Relaxed point defects in In3VO7 (Cmcm)

Each is one defect in a periodic cell, named by the atoms that it adds and removes. Nearby atoms may have rearranged, and its site needn't be the most stable one. Unless it was free, the lattice is the bulk crystal's, which may come from another functional.

O in place of one In atom (In23O57V8, charge -1), loosely relaxed in r2SCAN:
88
Lattice="0 7.3839 -6.9526 0 -7.3839 -6.9526 -10.2629 0 0" pbc="T T T"
O -3.572 0.007 -13.723
V -10.149 0.1 -12.3
O -1.181 -1.321 -12.218
O -8.748 -0.988 -12.158
In -5.051 -0.393 -12.142
O -1.351 1.437 -12.117
O -9.14 1.625 -11.959
In -2.412 -1.826 -10.488
O -6.497 0.093 -10.457
In -7.655 -1.764 -10.414
O -3.708 -0.054 -10.365
O -0.046 -0.049 -10.414
In -2.604 1.841 -10.413
O -1.451 3.673 -10.393
In -7.798 1.859 -10.348
O -8.938 3.735 -10.204
In -10.144 -3.45 -8.794
V -0.032 0.036 -8.759
V -5.243 3.818 -8.784
O -6.614 4.861 -8.821
O -6.824 -4.801 -8.665
V -5.114 -3.491 -8.716
O -3.608 -2.623 -8.738
O -6.215 -2.059 -8.705
O -8.92 -1.546 -8.681
O -1.238 -1.539 -8.672
In -5.165 0.347 -8.687
O -3.857 2.234 -8.671
O -6.406 2.291 -8.681
O -4.002 -5.268 -8.599
O -8.894 1.193 -8.634
O -1.381 1.182 -8.607
In -0.013 4.174 -8.609
O -3.963 5.295 -8.497
O -7.587 -4.991 -7.467
O -8.48 -3.851 -7.279
O -10.194 -7.157 -7.041
O -1.211 -3.754 -6.966
O -5.309 -3.718 -6.952
In -2.516 -1.899 -6.975
O -3.751 -0.055 -7.003
In -2.642 1.822 -6.952
In -7.763 1.865 -6.953
O -5.07 3.744 -6.96
O -6.238 7.168 -6.985
In -2.548 -5.542 -6.922
In -7.646 -1.832 -6.934
O -10.202 -0.152 -6.898
O -6.542 0.058 -6.903
O -1.41 3.614 -6.912
O -8.878 3.77 -6.923
In -2.521 5.541 -6.893
In -7.668 5.637 -6.923
O -3.834 -2.253 -5.356
O -9.154 -1.892 -5.391
O -6.541 2.45 -5.301
V -5.17 3.6 -5.279
O -3.845 -5.02 -5.237
V -5.153 -3.789 -5.24
In -5.146 -0.387 -5.22
V -0.209 -0.114 -5.243
O -9.035 1.434 -5.249
O -3.814 2.363 -5.202
In -0.017 3.313 -5.233
In -10.233 -3.889 -5.105
O -6.419 -2.129 -5.119
O -1.497 -1.272 -5.112
O -1.352 1.333 -5.143
O -6.381 5.13 -5.139
O -3.794 5.072 -5.102
O -6.467 -4.714 -4.774
O -8.844 3.828 -3.674
O -9.855 -0.338 -3.564
In -7.752 1.877 -3.558
In -7.909 -1.726 -3.542
O -3.817 -0.052 -3.532
O -1.38 3.595 -3.484
O -4.631 -3.451 -3.421
In -2.742 -1.972 -3.394
O -6.597 0.076 -3.402
In -2.747 1.872 -3.438
O -5.307 3.476 -3.411
O -9.447 1.695 -2.152
V -0.019 0.204 -1.895
O -1.596 1.011 -1.852
O -1.302 -1.514 -1.749
In -4.981 0.08 -1.655
O -8.946 -1.284 -1.591

O in place of one In atom (In23O57V8, charge -3), loosely relaxed in r2SCAN:
88
Lattice="0 7.3839 -6.9526 0 -7.3839 -6.9526 -10.2629 0 0" pbc="T T T"
O -8.889 -1.322 -12.279
V -10.156 -0.074 -12.259
In -5.143 -0.419 -12.216
O -1.358 -1.259 -12.119
O -1.359 1.425 -12.08
O -9.118 1.36 -11.953
O -4.92 -3.656 -10.458
In -2.594 -1.844 -10.456
O -6.588 -0.031 -10.475
In -2.689 1.849 -10.452
In -7.759 -1.864 -10.439
O -10.214 -0.231 -10.414
O -3.834 -0.024 -10.431
In -7.775 1.799 -10.361
O -8.959 3.691 -10.398
O -4.842 3.689 -10.41
O -1.477 3.667 -10.354
O -6.25 -5.029 -8.95
O -6.359 -2.251 -8.807
V -0.048 0.024 -8.768
O -1.402 1.184 -8.763
O -6.554 4.809 -8.82
O -3.763 -5.165 -8.683
In -0.158 -3.401 -8.749
O -3.719 -2.46 -8.729
O -1.312 -1.51 -8.652
In -5.181 0.318 -8.709
O -6.416 2.158 -8.713
In -0.014 4.178 -8.682
V -5.21 -3.597 -8.625
O -8.977 -1.58 -8.627
O -8.92 1.187 -8.646
O -3.839 2.214 -8.648
V -5.093 3.808 -8.648
O -3.799 5.039 -8.591
O -3.614 -7.354 -6.965
In -2.517 -5.557 -6.962
O -9.41 -3.913 -6.96
O -7.962 -3.903 -7.007
In -7.611 -1.862 -6.965
O -3.765 -0.017 -6.968
In -7.669 1.832 -6.955
In -2.523 1.794 -6.983
O -8.837 3.681 -6.985
O -5.208 3.69 -6.962
O -1.34 3.667 -6.977
In -7.594 5.503 -6.99
O -6.275 7.148 -7.048
O -5.141 -3.615 -6.925
In -2.653 -1.895 -6.949
O -6.496 -0.032 -6.916
O -0.047 -0.031 -6.948
In -2.469 5.606 -6.941
O -1.551 -3.689 -6.848
O -3.851 -5.073 -5.298
V -0.019 -0.209 -5.264
O -3.694 2.416 -5.29
In -10.23 3.247 -5.258
O -3.833 5.159 -5.308
O -3.823 -2.198 -5.186
O -8.888 -1.34 -5.242
O -1.351 -1.349 -5.184
In -5.119 -0.439 -5.174
O -8.932 1.424 -5.243
O -1.279 1.41 -5.218
O -6.412 2.361 -5.215
V -5.051 3.57 -5.15
O -6.443 5.072 -5.164
In -0.141 -4.155 -5.098
V -5.23 -3.912 -5.135
O -6.391 -2.279 -5.12
O -6.489 -4.999 -4.982
O -1.407 3.713 -3.593
In -7.729 -1.848 -3.49
O -10.257 -0.002 -3.483
O -6.511 -0.024 -3.467
O -3.734 0.035 -3.473
In -7.645 1.855 -3.539
In -2.536 1.852 -3.472
O -8.909 3.658 -3.506
In -2.62 -1.858 -3.437
O -1.307 -1.425 -1.78
V -10.077 0.271 -1.79
O -8.714 1.222 -1.79
O -1.116 1.593 -1.788
O -8.941 -1.415 -1.705
In -5.1 0.448 -1.706
O -0.166 0.033 -0.04

O in place of one In atom (In23O57V8, charge +2, atomic moments summing to 0.8 μB), loosely relaxed in r2SCAN:
88
Lattice="0 7.3839 -6.9526 0 -7.3839 -6.9526 -10.2629 0 0" pbc="T T T"
O -0.023 0.016 -13.839
V -10.076 -0.274 -12.203
O -9.11 -1.684 -12.091
O -1.5 -1.017 -12.116
In -5.143 -0.401 -12.148
O -8.768 1.044 -12.095
O -0.34 0.373 -10.543
O -4.925 3.552 -10.454
O -5.295 -3.509 -10.424
In -7.567 -1.957 -10.398
In -2.567 -1.818 -10.426
O -6.449 -0.094 -10.392
In -7.639 1.732 -10.419
O -3.72 0.036 -10.308
In -2.614 1.902 -10.255
O -8.758 3.615 -10.182
O -1.497 3.67 -10.111
O -3.925 -5.194 -8.912
In -10.188 -3.229 -8.852
O -8.977 -1.388 -8.857
V -0.045 0.174 -8.862
V -5.141 -3.558 -8.758
V -5.073 3.821 -8.782
O -6.489 4.932 -8.793
O -1.267 -1.446 -8.682
O -8.891 1.216 -8.715
O -6.422 2.211 -8.699
O -6.419 -5.151 -8.649
O -3.712 -2.469 -8.647
In -5.129 0.412 -8.63
In -0.086 4.119 -8.578
O -3.792 5.006 -8.616
O -6.46 -2.426 -8.474
O -1.375 1.279 -8.478
O -3.862 2.278 -8.517
O -8.796 -3.716 -7.217
In -2.885 -5.508 -7.068
O -1.448 -3.68 -7.063
O -4.835 -3.995 -6.954
In -2.598 -1.687 -6.959
O -10.159 -0.096 -6.996
In -7.691 1.819 -6.95
O -8.864 3.625 -6.991
O -5.247 3.709 -6.957
In -7.679 5.46 -7.01
O -6.551 7.326 -6.981
In -7.728 -5.609 -6.923
In -7.791 -1.792 -6.934
O -6.543 -0.024 -6.906
O -3.795 0.067 -6.885
In -2.56 5.603 -6.876
In -2.58 1.929 -6.844
O -1.381 3.774 -6.812
O -0.719 -4.059 -5.891
O -1.04 -5.276 -5.593
V -5.158 -3.787 -5.299
V -0.002 -0.147 -5.336
V -5.162 3.558 -5.293
O -6.486 5.154 -5.256
O -6.499 -4.973 -5.207
O -6.38 -2.341 -5.233
O -3.829 -2.268 -5.247
O -8.88 -1.316 -5.152
O -1.384 -1.263 -5.227
In -5.125 -0.425 -5.192
O -8.964 1.42 -5.201
O -1.262 1.428 -5.218
O -6.472 2.363 -5.158
In -10.185 3.299 -5.201
O -3.885 5.166 -5.178
O -3.61 -5.073 -5.14
O -3.768 2.487 -5.125
In -2.546 -1.888 -3.475
In -7.741 -1.82 -3.458
O -3.732 -0.062 -3.49
O -6.516 -0.041 -3.488
O -0.055 0.021 -3.469
In -7.704 1.781 -3.454
In -2.5 1.791 -3.501
O -8.773 3.626 -3.46
O -1.333 3.71 -3.503
V -0.081 0.139 -1.8
In -5.175 0.312 -1.78
O -9.014 -1.476 -1.709
O -1.337 -1.37 -1.672
O -8.894 1.203 -1.7
O -1.403 1.352 -1.655
O -3.846 -0.009 -0.027

V in place of one O atom (In24O55V9, charge +5), loosely relaxed in r2SCAN:
88
Lattice="0 7.3839 -6.9526 0 -7.3839 -6.9526 -10.2629 0 0" pbc="T T T"
O -9.075 -1.187 -12.679
O -1.201 -1.225 -12.644
O -8.982 1.432 -12.268
O -1.28 1.42 -12.296
In -5.139 -0.307 -12.107
V -10.259 0.167 -12.113
O -0.016 -0.146 -10.494
O -8.879 -3.651 -10.391
O -1.382 -3.646 -10.397
In -7.675 -1.832 -10.398
In -2.569 -1.818 -10.422
O -6.531 0.03 -10.369
O -3.728 0.036 -10.374
In -7.617 1.877 -10.394
In -2.641 1.877 -10.396
O -5.133 3.599 -10.429
V -5.125 -3.53 -8.82
In 0.001 3.205 -8.842
V -5.135 3.733 -8.787
O -6.56 4.917 -8.812
O -3.724 4.934 -8.812
O -6.42 -5.112 -8.743
O -3.845 -5.105 -8.746
In -0.004 -3.42 -8.677
O -6.492 -2.392 -8.665
O -3.763 -2.394 -8.684
O -8.946 -1.347 -8.674
O -1.316 -1.349 -8.666
O -8.974 1.416 -8.745
O -1.289 1.419 -8.745
V -10.261 -0.081 -8.567
In -5.132 0.37 -8.615
O -6.409 2.252 -8.564
O -3.857 2.259 -8.564
O -6.459 -7.342 -6.961
O -3.813 -7.33 -6.956
In -7.595 -5.501 -6.972
In -2.667 -5.495 -6.977
O -5.13 -3.773 -6.997
O -8.871 -3.674 -6.986
O -1.391 -3.664 -6.98
V -0.019 5.441 -7.035
In -7.376 5.5 -6.981
In -2.908 5.506 -6.976
In -7.635 -1.88 -6.926
In -2.631 -1.875 -6.931
O -6.524 -0.027 -6.912
O -3.742 -0.023 -6.918
O -10.256 0.115 -6.919
In -7.745 1.758 -6.937
In -2.521 1.766 -6.939
O -9.01 3.825 -6.919
O -1.271 3.827 -6.945
O -5.141 4.138 -6.941
In -10.259 -3.909 -5.291
V -5.13 -3.821 -5.334
O -8.913 -1.321 -5.256
O -6.497 2.463 -5.306
O -3.77 2.472 -5.304
V -5.136 3.572 -5.334
O -6.497 -4.998 -5.189
O -3.747 -4.973 -5.187
O -6.407 -2.296 -5.196
O -3.86 -2.286 -5.201
O -1.368 -1.294 -5.25
In -5.135 -0.436 -5.183
V -0.003 -0.182 -5.083
O -8.96 1.422 -5.141
O -1.303 1.431 -5.149
In -10.261 3.177 -5.084
O -6.471 5.222 -5.112
O -3.815 5.226 -5.109
O -8.886 -3.711 -3.542
O -1.376 -3.705 -3.545
In -7.707 -1.875 -3.51
In -2.568 -1.875 -3.508
O -6.549 -0.013 -3.479
O -3.72 -0.007 -3.48
In -7.646 1.864 -3.476
In -2.617 1.869 -3.481
O -5.146 3.751 -3.539
O -10.255 -0.236 -3.366
In -5.134 0.424 -1.762
V -0.005 0.195 -1.676
O -8.92 1.297 -1.623
O -1.342 1.314 -1.64
O -9.073 -1.41 -1.401
O -1.223 -1.384 -1.395

V in place of one O atom (In24O55V9, charge +6, atomic moments summing to 0.9 μB), loosely relaxed in r2SCAN:
88
Lattice="0 7.3839 -6.9526 0 -7.3839 -6.9526 -10.2629 0 0" pbc="T T T"
O -9.09 -1.174 -12.712
O -1.181 -1.228 -12.653
O -8.975 1.416 -12.262
O -1.291 1.4 -12.286
In -5.145 -0.294 -12.096
V -0.001 0.17 -12.095
O -5.147 -3.608 -10.503
O -10.257 -0.159 -10.482
O -8.868 -3.656 -10.371
O -1.396 -3.645 -10.382
In -7.644 -1.848 -10.377
In -2.608 -1.832 -10.402
O -6.533 0.027 -10.351
O -3.734 0.036 -10.362
In -7.607 1.879 -10.382
In -2.658 1.885 -10.384
O -5.128 3.626 -10.429
In 0.001 3.176 -8.871
O -3.843 -5.111 -8.755
V -5.127 -3.548 -8.831
O -1.29 1.406 -8.758
V -5.132 3.731 -8.782
O -6.566 4.92 -8.802
O -3.707 4.936 -8.794
O -6.418 -5.118 -8.748
In -0.009 -3.463 -8.664
O -6.493 -2.409 -8.65
O -3.766 -2.406 -8.67
O -8.943 -1.355 -8.659
O -1.325 -1.349 -8.66
O -8.972 1.407 -8.747
V -0.001 -0.118 -8.614
In -5.132 0.36 -8.608
O -6.401 2.258 -8.558
O -3.862 2.265 -8.557
O -6.452 -7.327 -6.954
In -7.587 -5.497 -6.968
In -2.673 -5.49 -6.979
O -5.132 -3.804 -7.004
O -8.87 -3.679 -6.973
O -1.396 -3.664 -6.964
O -1.265 3.81 -6.958
V -0.011 5.347 -6.991
In -7.376 5.528 -6.98
In -2.901 5.538 -6.964
O -3.816 -7.312 -6.946
In -7.619 -1.892 -6.924
In -2.653 -1.882 -6.931
O -6.528 -0.03 -6.907
O -3.742 -0.022 -6.912
O 0.001 0.146 -6.943
In -7.738 1.762 -6.942
In -2.527 1.771 -6.946
O -9.01 3.807 -6.917
O -5.142 4.159 -6.945
In -10.259 -3.911 -5.278
V -5.131 -3.826 -5.339
O -8.936 -1.325 -5.252
O -6.499 2.465 -5.306
O -3.764 2.48 -5.305
V -5.137 3.569 -5.347
O -6.493 -5.005 -5.173
O -3.744 -4.97 -5.177
O -6.406 -2.297 -5.203
O -3.869 -2.282 -5.211
O -1.356 -1.294 -5.249
In -5.138 -0.421 -5.183
V -0.004 -0.181 -5.212
O -1.309 1.429 -5.159
O -8.954 1.415 -5.148
O -6.474 5.227 -5.114
O -3.823 5.234 -5.11
In -10.258 3.154 -5.041
O -8.874 -3.701 -3.546
O -1.389 -3.69 -3.547
In -7.678 -1.885 -3.517
In -2.604 -1.884 -3.522
O -6.551 -0.018 -3.48
O -3.716 -0.009 -3.481
In -7.633 1.858 -3.482
In -2.626 1.865 -3.489
O -0.002 -0.13 -3.432
V -0.002 0.177 -1.796
In -5.131 0.416 -1.762
O -8.926 1.275 -1.61
O -1.307 1.326 -1.628
O -9.098 -1.349 -1.366
O -1.194 -1.288 -1.324

In in place of one O atom (In25O55V8, charge +3), loosely relaxed in r2SCAN:
88
Lattice="0 7.3839 -6.9526 0 -7.3839 -6.9526 -10.2629 0 0" pbc="T T T"
O -6.607 0.022 -13.803
O -8.949 -1.397 -12.167
O -1.45 -1.368 -12.169
In -5.045 -0.454 -12.167
V -0.338 -0.114 -12.174
In -7.945 0.503 -12.164
O -1.246 1.459 -12.166
O -6.604 0.02 -10.529
O -10.088 0.094 -10.521
O -4.984 -3.51 -10.433
In -7.702 -1.994 -10.407
In -2.672 -1.926 -10.35
O -3.792 -0.022 -10.364
In -2.61 1.863 -10.396
O -5.29 3.393 -10.428
O -1.458 3.685 -10.387
In -7.51 2.296 -10.129
O -6.326 -5.213 -8.929
O -3.877 5.08 -8.888
O -1.31 -1.456 -8.776
O -1.332 1.262 -8.759
O -3.799 -5.092 -8.742
V -5.066 -3.579 -8.695
In -0.054 -3.266 -8.722
O -8.97 -1.43 -8.702
V -10.185 0.152 -8.745
V -5.065 3.805 -8.681
In -0.052 4.118 -8.658
O -6.598 4.765 -8.742
O -6.599 -2.619 -8.639
In -5.07 0.377 -8.619
O -8.862 1.317 -8.643
O -3.799 2.291 -8.64
O -3.876 -2.304 -8.494
O -6.324 2.171 -8.451
In -7.512 -5.089 -7.252
In -2.611 -5.521 -6.985
O -5.289 -3.989 -6.951
O -1.458 -3.699 -6.992
In -2.47 -1.773 -6.951
O -6.459 -0.053 -6.95
O -0.109 -0.066 -6.967
In -2.487 1.811 -6.957
O -8.921 3.619 -6.973
In -7.702 5.391 -6.974
In -2.673 5.457 -7.033
O -10.09 -7.293 -6.868
O -8.993 -3.613 -6.91
In -7.696 -1.804 -6.947
O -3.685 0.011 -6.884
In -7.697 1.779 -6.885
O -1.416 3.677 -6.936
O -4.983 3.875 -6.947
O -3.779 -5.074 -5.214
O -6.769 -4.858 -5.215
V -5.06 -3.78 -5.212
In -0.182 -3.685 -5.213
O -3.862 -2.351 -5.212
O -6.394 -2.244 -5.214
O -1.219 -1.546 -5.214
O -8.816 -1.169 -5.214
In -5.11 -0.442 -5.214
V -10.228 -0.094 -5.223
O -8.972 1.429 -5.215
O -1.27 1.402 -5.214
O -6.439 2.412 -5.215
O -3.751 2.409 -5.214
In -0.005 3.334 -5.214
V -5.079 3.532 -5.212
O -6.426 5.12 -5.215
O -3.797 5.161 -5.215
O -8.993 -3.612 -3.518
In -7.697 -1.804 -3.481
In -2.468 -1.771 -3.477
O -6.459 -0.052 -3.478
O -0.11 -0.065 -3.466
O -3.686 0.012 -3.543
In -7.698 1.78 -3.545
In -2.486 1.813 -3.471
O -8.921 3.619 -3.455
O -1.416 3.678 -3.492
In -5.071 0.379 -1.808
O -8.863 1.317 -1.787
O -1.31 -1.456 -1.653
O -8.969 -1.43 -1.726
V -10.187 0.152 -1.701
O -1.333 1.262 -1.669
O -3.793 -0.022 -0.065

In in place of one O atom (In25O55V8, charge +5), loosely relaxed in r2SCAN:
88
Lattice="0 7.3839 -6.9526 0 -7.3839 -6.9526 -10.2629 0 0" pbc="T T T"
O -3.681 -0.121 -13.573
O -6.477 -1.392 -12.589
O -1.287 1.416 -12.269
O -8.979 1.365 -12.231
O -9.194 -1.63 -12.137
O -1.581 -1.227 -12.135
V -0.156 -0.14 -12.101
In -5.187 0.387 -11.95
O -4.416 -2.698 -11.131
In -7.774 -1.742 -10.53
O -10.193 -0.023 -10.457
In -7.81 1.84 -10.464
In -2.507 1.844 -10.533
O -8.885 -3.647 -10.394
O -1.372 -3.616 -10.443
In -2.596 -1.819 -10.337
O -6.61 0.075 -10.289
O -3.767 0.078 -10.336
In -0.056 4.051 -8.86
O -3.701 -4.961 -8.784
O -6.401 -2.163 -8.844
O -1.289 1.374 -8.819
V -5.151 -3.438 -8.7
In -10.243 -3.254 -8.717
O -8.983 -1.41 -8.686
O -1.286 -1.381 -8.715
In -5.198 -0.057 -8.669
O -8.836 1.254 -8.705
O -3.667 2.447 -8.724
O -3.82 5.163 -8.698
V -10.243 0.148 -8.608
O -6.277 2.248 -8.552
V -5.041 3.483 -8.57
O -6.542 4.911 -8.589
O -3.822 -2.303 -8.537
In -5.266 6.086 -7.393
O -5.571 -3.974 -7.171
O -9.052 3.621 -7.152
O -3.667 0.068 -7.078
In -2.319 5.661 -7.136
In -2.602 -5.469 -6.988
O -8.821 -3.661 -6.979
O -1.336 -3.649 -6.966
In -7.734 -1.802 -6.998
In -2.428 1.838 -7.002
In -7.764 1.859 -6.981
O -1.457 3.756 -6.972
In -8.095 5.476 -6.98
O -10.13 7.2 -6.964
In -7.66 -5.442 -6.867
In -2.43 -1.784 -6.941
O -6.492 -0.003 -6.904
O -0.101 0.091 -6.938
O -4.787 3.92 -6.797
O -3.925 -2.241 -5.383
O -6.8 2.985 -5.398
O -3.852 -4.987 -5.297
In -10.235 -4.09 -5.292
O -6.537 -2.468 -5.293
In -4.971 -0.178 -5.343
O -9.014 1.492 -5.328
O -1.313 1.573 -5.259
In -0.011 3.456 -5.252
O -8.904 -1.245 -5.203
O -1.38 -1.205 -5.164
O -6.387 -5.179 -5.099
V -5.157 -3.627 -5.122
V -10.231 -0.114 -5.127
O -4.108 2.053 -5.111
V -5.127 3.422 -5.093
O -6.529 0.099 -3.792
O -8.873 -3.688 -3.551
O -1.427 -3.684 -3.611
O -3.628 0.043 -3.585
In -7.838 1.912 -3.641
In -7.606 -1.844 -3.47
In -2.602 -1.848 -3.487
O -10.242 0.301 -3.486
O -5.106 -3.606 -3.443
In -2.326 1.844 -3.446
O -5.918 2.846 -3.039
In -5.123 0.927 -2.366
O -8.938 -1.363 -1.905
O -1.181 -1.425 -1.912
V -10.098 0.202 -1.678
O -8.734 1.371 -1.724
O -1.29 1.265 -1.61
O -6.225 0.592 -0.647

In in place of one O atom (In25O55V8, charge +6, atomic moments summing to 0.9 μB), loosely relaxed in r2SCAN:
88
Lattice="0 7.3839 -6.9526 0 -7.3839 -6.9526 -10.2629 0 0" pbc="T T T"
O -3.658 -0.138 -13.595
O -6.505 -1.382 -12.585
O -1.278 1.429 -12.306
O -8.962 1.36 -12.219
O -9.204 -1.629 -12.103
O -1.557 -1.213 -12.144
V -0.131 -0.126 -12.097
In -5.19 0.412 -11.974
O -4.41 -2.694 -11.167
In -7.731 -1.743 -10.556
O -10.254 0.043 -10.451
In -2.484 1.803 -10.54
O -8.877 -3.648 -10.384
O -1.372 -3.612 -10.428
In -2.587 -1.82 -10.364
O -3.741 0.064 -10.366
In -7.794 1.846 -10.449
O -6.572 0.094 -10.278
O -6.411 -2.179 -8.853
O -3.703 -4.96 -8.779
O -1.202 1.549 -8.797
In -0.158 3.711 -8.825
V -5.144 -3.445 -8.7
In -10.237 -3.243 -8.725
O -8.986 -1.39 -8.701
O -1.298 -1.326 -8.731
In -5.149 -0.111 -8.68
O -8.815 1.229 -8.689
O -3.728 2.351 -8.712
O -3.757 5.156 -8.691
O -3.827 -2.283 -8.566
V -10.216 0.126 -8.596
O -6.351 2.37 -8.579
V -5.015 3.465 -8.6
O -6.638 5.065 -8.59
O -6.163 -6.74 -7.523
In -5.265 6.08 -7.38
O -5.545 -3.949 -7.158
O -3.651 0.044 -7.065
O -9.082 3.588 -7.136
In -2.283 5.653 -7.122
In -2.622 -5.456 -6.977
O -8.814 -3.655 -6.988
O -1.33 -3.64 -6.994
In -7.717 -1.797 -7.014
In -2.424 -1.788 -6.952
In -2.43 1.804 -6.974
In -7.746 1.851 -6.964
In -8.135 5.441 -6.966
O -10.066 7.205 -6.967
In -7.653 -5.432 -6.85
O -6.468 0.012 -6.931
O -0.151 0.11 -6.937
O -1.495 3.732 -6.926
O -4.817 3.933 -6.828
O -3.912 -2.255 -5.396
O -6.805 3.006 -5.396
O -3.872 -4.996 -5.278
In -10.238 -4.083 -5.304
O -6.526 -2.434 -5.301
In -4.983 -0.195 -5.337
O -9.01 1.48 -5.324
O -8.909 -1.243 -5.235
O -1.375 -1.21 -5.163
O -1.306 1.562 -5.225
In -0.012 3.442 -5.223
O -6.391 -5.132 -5.078
V -5.158 -3.615 -5.121
V -10.237 -0.106 -5.118
O -4.106 2.051 -5.137
V -5.123 3.428 -5.117
O -6.544 0.099 -3.784
O -1.472 -3.697 -3.644
O -3.629 0.03 -3.574
In -7.821 1.922 -3.649
O -8.918 -3.716 -3.529
In -7.656 -1.865 -3.508
In -2.594 -1.864 -3.514
O -10.231 0.28 -3.475
In -2.361 1.861 -3.451
O -5.107 -3.535 -3.425
O -5.902 2.839 -3.036
In -5.134 0.911 -2.35
O -1.042 -1.512 -1.908
O -9.064 -1.401 -1.934
V -10.113 0.267 -1.662
O -8.711 1.359 -1.723
O -1.31 1.255 -1.607
